Relaxed structures from a DFT study of the C vacancy at the perfect 60° dislocation in C (Fd-3m)

They can include metastable forms and reference structures, such as a clean host or a free molecule. Learned potentials proposed many of the starting structures, and made any amorphous part.

The defect in the dipole's cell (C575, charge -1, net moment 1 μB), relaxed in r2SCAN:
575
Lattice="12.0139 -12.4428 -0.6618 14.2418 12.4428 0.4701 0 0 10.0687" pbc="T T T"
C 11.356 -0.291 -0.094
C 12.966 -10.643 0.015
C 10.109 -10.101 0.032
C 14.499 -10.136 0.037
C 10.181 -2.404 0.029
C 14.498 -2.347 0.029
C 11.56 -1.851 -0.006
C 15.923 -1.797 0.036
C 15.673 -0.243 -0.036
C 17.017 0.317 -0.029
C 10.232 -8.564 0.081
C 14.608 -8.585 0.071
C 11.697 -8.053 0.07
C 16.131 -8.09 0.106
C 11.738 -6.509 0.084
C 16.15 -6.508 0.114
C 8.878 -6.014 0.137
C 13.192 -5.988 0.078
C 8.87 -4.511 0.125
C 13.162 -4.434 0.065
C 17.614 -4.368 0.142
C 10.268 -3.951 0.077
C 14.603 -3.904 0.068
C 7.423 -2.121 0.138
C 7.442 -6.5 0.207
C 17.643 -5.977 0.157
C 19.117 -3.787 0.193
C 19.051 -2.162 0.174
C 7.209 -0.681 0.197
C 6.017 -4.047 0.318
C 20.814 -1.661 0.313
C 4.585 -4.478 0.385
C 6.042 -2.59 0.354
C 25.49 -0.261 0.421
C 21.185 -0.108 0.375
C 22.673 0.314 0.426
C 3.329 -1.867 0.517
C 22.867 1.862 0.504
C 3.567 -0.315 0.626
C 0.752 0.254 0.629
C 5.08 0.117 0.691
C 20.167 2.559 0.678
C 20.223 4.018 0.715
C 21.656 4.454 0.651
C 5.435 1.657 0.752
C 18.806 6.476 0.831
C 7.209 2.149 0.907
C 7.143 3.772 0.887
C 8.648 4.352 0.935
C 17.392 4.48 0.925
C 8.618 5.963 0.917
C 17.376 5.988 0.91
C 19.055 0.618 0.955
C 18.814 2.073 0.967
C 11.662 3.89 1.009
C 15.994 3.931 0.993
C 13.103 4.421 1.007
C 13.067 5.975 0.987
C 10.11 6.495 0.956
C 14.519 6.496 0.975
C 14.551 8.04 0.983
C 10.125 8.081 0.96
C 11.644 8.576 0.99
C 16.01 8.551 0.963
C 11.747 10.13 1.02
C 16.111 10.094 1.002
C 13.276 10.635 1.037
C 9.239 -0.341 1.148
C 10.594 0.221 1.138
C 10.343 1.779 1.051
C 14.699 1.837 1.102
C 11.771 2.332 1.055
C 16.067 2.381 1.068
C 13.52 -0.268 1.197
C 14.908 0.275 1.189
C 10.788 -10.629 1.274
C 12.286 -10.117 1.281
C 12.401 -8.571 1.318
C 13.892 -8.059 1.329
C 13.925 -6.504 1.34
C 11.021 -5.995 1.35
C 10.998 -4.455 1.336
C 15.369 -4.413 1.345
C 12.415 -3.92 1.315
C 12.315 -2.365 1.273
C 16.737 -2.294 1.336
C 9.45 -1.92 1.284
C 13.72 -1.829 1.263
C 17.847 -0.137 1.279
C 9.55 -8.038 1.362
C 9.587 -6.518 1.38
C 18.394 -6.508 1.442
C 15.403 -5.985 1.359
C 8.166 -4.051 1.411
C 16.837 -3.863 1.371
C 8.132 -2.583 1.356
C 18.212 -1.681 1.369
C 6.728 -6.006 1.508
C 6.737 -4.53 1.524
C 19.877 -4.323 1.481
C 21.408 -3.823 1.546
C 21.486 -2.247 1.576
C 23.083 -1.773 1.623
C 20.514 0.511 1.61
C 3.891 -3.942 1.682
C 3.959 -2.425 1.733
C 5.364 -2.012 1.697
C 23.323 -0.228 1.672
C 24.834 0.267 1.693
C 20.84 1.992 1.847
C 22.26 2.409 1.816
C 7.133 -0.621 1.896
C 5.662 -0.496 1.931
C 1.413 -0.275 1.879
C 2.937 0.226 1.905
C 22.35 3.928 1.869
C 3.168 1.766 1.956
C 4.768 2.238 2.007
C 4.849 3.811 2.04
C 19.52 4.506 2.035
C 6.383 4.307 2.112
C 19.525 5.986 2.05
C 8.044 1.681 2.231
C 9.427 3.849 2.225
C 18.109 3.996 2.176
C 10.895 4.401 2.248
C 15.262 4.444 2.249
C 10.858 5.973 2.229
C 15.235 5.983 2.227
C 7.867 6.492 2.151
C 12.334 6.492 2.243
C 16.665 6.509 2.185
C 12.361 8.049 2.249
C 16.696 8.026 2.198
C 8.345 0.15 2.304
C 12.543 1.815 2.347
C 16.826 1.891 2.337
C 9.529 2.282 2.267
C 13.944 2.352 2.334
C 18.161 2.48 2.264
C 13.846 3.908 2.277
C 13.849 8.561 2.253
C 13.957 10.109 2.284
C 15.448 10.621 2.285
C 11.354 -0.29 2.433
C 12.742 0.253 2.424
C 12.965 -10.643 2.531
C 14.501 -2.342 2.547
C 11.559 -1.852 2.517
C 15.71 -0.235 2.491
C 17.099 0.341 2.488
C 10.136 -10.103 2.555
C 14.496 -10.135 2.553
C 10.243 -8.561 2.599
C 14.608 -8.584 2.588
C 11.703 -8.051 2.587
C 16.13 -8.089 2.623
C 11.741 -6.507 2.601
C 16.15 -6.507 2.631
C 13.194 -5.986 2.595
C 13.163 -4.432 2.582
C 10.27 -3.952 2.6
C 14.605 -3.901 2.585
C 10.183 -2.404 2.551
C 7.387 -2.04 2.567
C 15.932 -1.791 2.556
C 7.449 -6.498 2.726
C 8.884 -6.015 2.663
C 17.643 -5.976 2.674
C 8.874 -4.515 2.652
C 17.615 -4.366 2.659
C 19.117 -3.786 2.705
C 19.056 -2.158 2.688
C 6.021 -4.023 2.829
C 20.791 -1.67 2.825
C 4.587 -4.461 2.899
C 6.041 -2.549 2.855
C 25.496 -0.261 2.94
C 21.091 -0.127 2.871
C 22.665 0.312 2.932
C 3.336 -1.866 3.04
C 22.918 1.86 3.033
C 0.75 0.254 3.146
C 3.591 -0.321 3.159
C 5.18 0.119 3.228
C 20.218 2.543 3.211
C 20.238 4.019 3.238
C 21.67 4.457 3.171
C 5.468 1.66 3.274
C 18.809 6.494 3.345
C 7.204 2.143 3.425
C 7.145 3.771 3.407
C 17.388 4.512 3.434
C 8.618 5.962 3.435
C 17.375 6.01 3.419
C 18.874 2.036 3.529
C 11.661 3.889 3.529
C 15.994 3.944 3.504
C 8.648 4.351 3.454
C 13.103 4.421 3.528
C 13.067 5.976 3.507
C 10.111 6.494 3.474
C 14.519 6.497 3.494
C 14.551 8.042 3.502
C 10.127 8.078 3.477
C 11.646 8.575 3.508
C 16.01 8.553 3.482
C 11.753 10.127 3.537
C 16.113 10.096 3.524
C 10.549 0.221 3.645
C 10.334 1.776 3.57
C 14.71 1.843 3.611
C 11.769 2.329 3.577
C 16.083 2.396 3.573
C 13.279 10.634 3.555
C 9.152 -0.36 3.658
C 13.525 -0.263 3.708
C 14.913 0.28 3.7
C 10.801 -10.629 3.798
C 12.291 -10.118 3.803
C 12.404 -8.57 3.838
C 13.894 -8.059 3.847
C 12.419 -3.918 3.833
C 12.319 -2.363 3.79
C 9.432 -1.904 3.793
C 13.723 -1.825 3.78
C 17.915 -0.159 3.822
C 9.563 -8.034 3.881
C 9.596 -6.517 3.898
C 13.926 -6.503 3.858
C 11.026 -5.993 3.868
C 15.404 -5.984 3.876
C 11.002 -4.453 3.854
C 15.371 -4.412 3.863
C 8.15 -4.009 3.913
C 16.839 -3.861 3.889
C 8.097 -2.495 3.857
C 16.74 -2.293 3.854
C 18.223 -1.691 3.889
C 18.395 -6.506 3.959
C 6.734 -5.992 4.02
C 6.736 -4.514 4.036
C 19.878 -4.321 3.997
C 21.409 -3.824 4.062
C 21.488 -2.249 4.091
C 23.083 -1.776 4.137
C 3.9 -3.933 4.201
C 5.409 -2.001 4.223
C 23.317 -0.233 4.184
C 24.836 0.267 4.208
C 20.601 0.49 4.157
C 19.13 0.618 4.2
C 3.981 -2.415 4.255
C 22.304 2.419 4.334
C 1.409 -0.274 4.393
C 2.927 0.226 4.415
C 20.905 2.009 4.362
C 22.37 3.938 4.388
C 5.758 -0.528 4.51
C 3.165 1.767 4.468
C 4.768 2.241 4.521
C 19.527 4.531 4.54
C 4.849 3.813 4.556
C 6.383 4.309 4.628
C 19.53 6.005 4.561
C 18.143 2.586 4.728
C 9.425 3.846 4.744
C 18.1 4.052 4.669
C 10.857 5.972 4.748
C 15.24 5.985 4.746
C 7.867 6.494 4.668
C 16.67 6.512 4.704
C 16.7 8.031 4.717
C 8.044 1.659 4.76
C 16.833 1.918 4.838
C 9.527 2.274 4.786
C 13.857 3.909 4.798
C 10.895 4.399 4.767
C 15.273 4.444 4.769
C 12.334 6.492 4.762
C 12.361 8.049 4.767
C 13.849 8.561 4.771
C 13.956 10.109 4.803
C 15.445 10.621 4.802
C 11.359 -0.288 4.945
C 8.4 0.108 4.894
C 12.754 0.257 4.935
C 12.56 1.816 4.867
C 13.973 2.356 4.856
C 11.562 -1.848 5.03
C 15.684 -0.227 4.993
C 17.038 0.337 4.984
C 12.968 -10.643 5.053
C 10.14 -10.103 5.08
C 14.5 -10.136 5.073
C 10.245 -8.561 5.12
C 14.609 -8.585 5.106
C 11.704 -8.05 5.108
C 16.131 -8.089 5.141
C 11.742 -6.506 5.12
C 16.151 -6.506 5.149
C 13.195 -5.985 5.114
C 13.165 -4.43 5.1
C 10.272 -3.947 5.112
C 14.607 -3.899 5.103
C 10.184 -2.4 5.064
C 14.503 -2.339 5.064
C 15.932 -1.786 5.071
C 7.456 -6.483 5.239
C 8.887 -6.005 5.171
C 17.645 -5.975 5.192
C 8.875 -4.503 5.159
C 17.618 -4.363 5.177
C 19.121 -3.784 5.224
C 19.061 -2.156 5.206
C 7.425 -2.116 5.173
C 7.209 -0.677 5.231
C 20.816 -1.668 5.344
C 4.586 -4.462 5.418
C 6.02 -4.038 5.352
C 6.044 -2.583 5.388
C 21.174 -0.125 5.398
C 25.491 -0.262 5.461
C 22.683 0.307 5.461
C 3.329 -1.865 5.552
C 22.925 1.861 5.558
C 3.567 -0.315 5.661
C 5.08 0.118 5.726
C 0.753 0.254 5.667
C 20.248 2.588 5.665
C 20.254 4.052 5.736
C 21.68 4.474 5.68
C 5.434 1.658 5.787
C 19.066 0.692 5.892
C 7.209 2.149 5.942
C 18.877 2.143 5.914
C 7.143 3.772 5.921
C 17.381 6.01 5.944
C 18.811 6.501 5.862
C 11.665 3.89 6.045
C 16.017 3.944 6.031
C 8.648 4.352 5.97
C 13.107 4.421 6.045
C 17.405 4.512 5.959
C 8.618 5.963 5.952
C 13.069 5.975 6.024
C 10.11 6.495 5.992
C 14.521 6.497 6.012
C 14.552 8.041 6.019
C 10.126 8.079 5.996
C 11.645 8.576 6.027
C 16.01 8.553 6
C 16.111 10.095 6.038
C 10.346 1.78 6.088
C 14.759 1.845 6.15
C 11.777 2.332 6.093
C 16.159 2.406 6.114
C 11.748 10.128 6.058
C 13.277 10.635 6.074
C 9.241 -0.339 6.184
C 13.539 -0.258 6.235
C 10.596 0.223 6.174
C 14.942 0.289 6.23
C 10.796 -10.629 6.321
C 12.289 -10.117 6.324
C 12.32 -2.359 6.308
C 9.452 -1.917 6.319
C 13.73 -1.82 6.299
C 17.892 -0.099 6.272
C 12.404 -8.57 6.356
C 13.894 -8.058 6.365
C 9.553 -8.035 6.398
C 9.59 -6.515 6.415
C 13.927 -6.501 6.375
C 11.023 -5.992 6.385
C 15.406 -5.981 6.393
C 11.001 -4.452 6.372
C 15.374 -4.406 6.38
C 8.17 -4.045 6.446
C 12.419 -3.916 6.35
C 16.845 -3.853 6.405
C 8.134 -2.579 6.391
C 16.751 -2.275 6.369
C 18.233 -1.66 6.395
C 18.395 -6.507 6.476
C 6.736 -5.989 6.54
C 19.877 -4.322 6.515
C 6.742 -4.519 6.558
C 21.406 -3.822 6.582
C 21.478 -2.246 6.614
C 20.491 0.532 6.601
C 3.893 -3.94 6.719
C 5.365 -2.01 6.733
C 23.076 -1.774 6.662
C 23.307 -0.23 6.714
C 24.83 0.267 6.734
C 3.96 -2.423 6.77
C 20.844 2.009 6.843
C 22.268 2.415 6.845
C 7.133 -0.62 6.932
C 1.413 -0.275 6.916
C 2.937 0.225 6.941
C 22.354 3.933 6.902
C 5.662 -0.496 6.966
C 3.168 1.766 6.992
C 4.768 2.238 7.042
C 19.54 4.565 7.048
C 4.849 3.812 7.074
C 6.383 4.307 7.146
C 19.536 6.02 7.076
C 18.154 4.037 7.187
C 7.867 6.493 7.185
C 16.671 6.507 7.224
C 16.698 8.026 7.236
C 8.346 0.15 7.339
C 8.045 1.681 7.265
C 9.529 2.282 7.301
C 18.409 2.573 7.263
C 9.427 3.849 7.26
C 13.858 3.907 7.312
C 10.896 4.4 7.283
C 15.276 4.441 7.286
C 10.858 5.973 7.265
C 15.241 5.982 7.263
C 12.334 6.492 7.278
C 12.361 8.049 7.284
C 13.849 8.561 7.289
C 13.957 10.109 7.321
C 15.448 10.62 7.321
C 12.56 1.815 7.378
C 17.014 1.911 7.441
C 13.973 2.353 7.369
C 11.359 -0.288 7.467
C 15.761 -0.207 7.529
C 12.753 0.255 7.457
C 17.189 0.383 7.538
C 12.966 -10.642 7.57
C 10.119 -10.102 7.596
C 14.497 -10.135 7.59
C 10.235 -8.562 7.636
C 14.608 -8.584 7.623
C 11.7 -8.051 7.624
C 11.74 -6.506 7.636
C 13.195 -5.984 7.63
C 13.167 -4.428 7.617
C 10.27 -3.952 7.635
C 14.611 -3.894 7.619
C 10.184 -2.404 7.585
C 14.512 -2.328 7.58
C 7.387 -2.04 7.603
C 11.562 -1.85 7.551
C 15.954 -1.773 7.591
C 16.131 -8.089 7.658
C 16.15 -6.506 7.666
C 8.879 -6.018 7.697
C 17.644 -5.975 7.708
C 8.872 -4.517 7.687
C 17.617 -4.364 7.693
C 19.116 -3.783 7.739
C 19.057 -2.152 7.725
C 7.439 -6.503 7.758
C 4.588 -4.463 7.937
C 6.021 -4.024 7.866
C 6.041 -2.55 7.891
C 20.764 -1.662 7.861
C 21.022 -0.113 7.907
C 25.492 -0.261 7.976
C 22.629 0.32 7.968
C 3.337 -1.867 8.076
C 22.881 1.863 8.071
C 20.031 2.544 8.055
C 3.592 -0.322 8.195
C 0.749 0.254 8.182
C 20.208 4.011 8.236
C 21.651 4.446 8.196
C 5.18 0.119 8.264
C 5.469 1.659 8.309
C 7.145 3.771 8.441
C 18.812 6.492 8.382
C 7.203 2.142 8.46
C 16.014 3.934 8.538
C 8.648 4.351 8.488
C 17.41 4.486 8.471
C 8.618 5.963 8.469
C 13.069 5.974 8.54
C 17.384 5.994 8.459
C 10.11 6.495 8.508
C 14.521 6.495 8.528
C 14.552 8.04 8.536
C 10.125 8.08 8.513
C 11.644 8.575 8.543
C 16.012 8.551 8.518
C 10.335 1.775 8.6
C 14.741 1.841 8.635
C 11.772 2.328 8.607
C 16.135 2.391 8.617
C 11.662 3.888 8.561
C 13.106 4.419 8.56
C 11.748 10.128 8.573
C 16.114 10.094 8.559
C 13.277 10.634 8.59
C 9.152 -0.362 8.691
C 13.535 -0.261 8.737
C 10.549 0.22 8.677
C 14.93 0.282 8.731
C 10.786 -10.629 8.832
C 12.285 -10.117 8.837
C 12.32 -2.363 8.823
C 9.431 -1.906 8.827
C 13.727 -1.824 8.812
C 12.401 -8.571 8.872
C 13.892 -8.059 8.881
C 9.542 -8.042 8.914
C 9.585 -6.524 8.932
C 13.925 -6.503 8.892
C 11.02 -5.997 8.902
C 15.403 -5.985 8.91
C 11 -4.456 8.888
C 15.371 -4.413 8.897
C 8.146 -4.015 8.948
C 12.419 -3.919 8.867
C 16.837 -3.864 8.922
C 8.096 -2.499 8.892
C 16.742 -2.295 8.886
C 18.215 -1.7 8.925
C 17.949 -0.142 8.914
C 18.394 -6.506 8.993
C 19.875 -4.319 9.032
C 6.724 -6.006 9.056
C 6.731 -4.524 9.071
C 21.405 -3.819 9.096
C 21.479 -2.24 9.125
C 3.9 -3.94 9.237
C 23.074 -1.771 9.169
C 23.299 -0.228 9.216
C 24.826 0.268 9.24
C 20.53 0.505 9.215
C 3.981 -2.419 9.291
C 5.409 -2.004 9.258
C 20.701 2.004 9.335
C 22.195 2.422 9.337
C 1.409 -0.275 9.426
C 2.928 0.225 9.449
C 22.334 3.927 9.416
C 5.758 -0.53 9.545
C 19.143 0.413 9.52
C 3.167 1.767 9.502
C 4.769 2.241 9.555
C 4.849 3.813 9.59
C 19.51 4.49 9.572
C 19.521 5.978 9.595
C 18.106 3.962 9.702
C 6.383 4.309 9.662
C 7.866 6.494 9.702
C 16.672 6.5 9.739
C 8.044 1.658 9.793
C 9.527 2.273 9.818
C 9.425 3.845 9.777
C 13.855 3.906 9.826
C 10.895 4.398 9.799
C 15.273 4.439 9.8
C 10.857 5.972 9.781
C 15.241 5.979 9.778
C 12.333 6.491 9.794
C 12.36 8.049 9.801
C 16.702 8.024 9.752
C 13.848 8.56 9.805
C 13.955 10.109 9.836
C 15.445 10.62 9.836
C 8.399 0.106 9.927
C 12.554 1.815 9.89
C 16.814 1.89 9.9
C 13.964 2.352 9.879
C 18.102 2.485 9.856
C 12.75 0.255 9.963
